Relaxed surfaces of Zr5Sn2C3 (R-3m)

Miller indices refer to the conventional cell with roughly a = 3.4 Å, c = 52.1 Å. A slab's termination, or an adsorbate's site, needn't be the most stable one. Unless it was free, the lattice is the bulk crystal's, which may come from another functional.

A (0001) slab (3 C, 2 Sn and 5 Zr atoms), relaxed in RPBE with the first 5 atoms held:
10
Lattice="3.395 0 0 -1.6975 2.9402 0 0 0 30.0327" pbc="T T F"
Sn 0 0 6.07
Zr 0 1.96 8.712
C 1.698 0.98 9.958
Zr 0 0 11.202
Sn 0 1.96 13.665
Zr 0 0 16.141
C 1.698 0.98 17.305
Zr 0 1.96 18.705
C 0 0 20.153
Zr 1.698 0.98 21.262

A (0001) slab with H added as an adsorbate (12 C, 1 H, 8 Sn and 20 Zr atoms), relaxed in RPBE with the first 20 atoms held:
41
Lattice="6.7901 0 0 -3.395 5.8804 0 0 0 30.0327" pbc="T T F"
Sn 0 0 6.07
Sn 3.395 0 6.07
Sn -1.698 2.94 6.07
Sn 1.698 2.94 6.07
Zr 0 1.96 8.712
Zr 3.395 1.96 8.712
Zr -1.698 4.9 8.712
Zr 1.698 4.9 8.712
C 1.698 0.98 9.958
C 5.093 0.98 9.958
C 0 3.92 9.958
C 3.395 3.92 9.958
Zr 0 0 11.202
Zr 3.395 0 11.202
Zr -1.698 2.94 11.202
Zr 1.698 2.94 11.202
Sn 0 1.96 13.665
Sn 3.395 1.96 13.665
Sn -1.698 4.9 13.665
Sn 1.698 4.9 13.665
Zr 3.395 0 16.162
Zr 1.699 2.941 16.163
Zr 5.091 2.941 16.163
Zr 3.395 5.878 16.163
C 1.697 0.981 17.321
C 5.094 0.981 17.321
C 0 3.919 17.321
C 3.395 3.92 17.331
Zr 3.395 1.949 18.729
Zr 0 1.96 18.719
Zr -1.687 4.906 18.729
Zr 1.687 4.906 18.729
C 3.395 0 20.168
C 1.704 2.944 20.164
C 5.086 2.944 20.164
C 3.395 5.873 20.164
Zr 1.678 0.991 21.287
Zr 5.112 0.991 21.287
Zr 0 3.898 21.287
Zr 3.395 3.92 21.273
H 0 1.96 22.312

A (0001) slab with H added as an adsorbate (12 C, 1 H, 8 Sn and 20 Zr atoms), relaxed in RPBE with the first 20 atoms held:
41
Lattice="6.7901 0 0 -3.395 5.8804 0 0 0 30.0327" pbc="T T F"
Sn 0 0 6.07
Sn 3.395 0 6.07
Sn -1.698 2.94 6.07
Sn 1.698 2.94 6.07
Zr 0 1.96 8.712
Zr 3.395 1.96 8.712
Zr -1.698 4.9 8.712
Zr 1.698 4.9 8.712
C 1.698 0.98 9.958
C 5.093 0.98 9.958
C 0 3.92 9.958
C 3.395 3.92 9.958
Zr 0 0 11.202
Zr 3.395 0 11.202
Zr -1.698 2.94 11.202
Zr 1.698 2.94 11.202
Sn 0 1.96 13.665
Sn 3.395 1.96 13.665
Sn -1.698 4.9 13.665
Sn 1.698 4.9 13.665
Zr 0 0 16.156
Zr 3.395 0.002 16.159
Zr 1.699 2.939 16.159
Zr 5.091 2.939 16.159
C 1.701 0.982 17.326
C 5.089 0.982 17.326
C 0 3.92 17.309
C 3.395 3.916 17.326
Zr 0 1.959 18.718
Zr 3.395 1.96 18.732
Zr -1.698 4.901 18.718
Zr 1.698 4.901 18.718
C 0 0 20.038
C 3.395 0.008 20.203
C 1.705 2.936 20.203
C 5.086 2.936 20.203
Zr 1.633 0.943 21.288
Zr 5.157 0.943 21.288
Zr 0 3.92 21.276
Zr 3.395 3.995 21.288
H 0 0 22.514
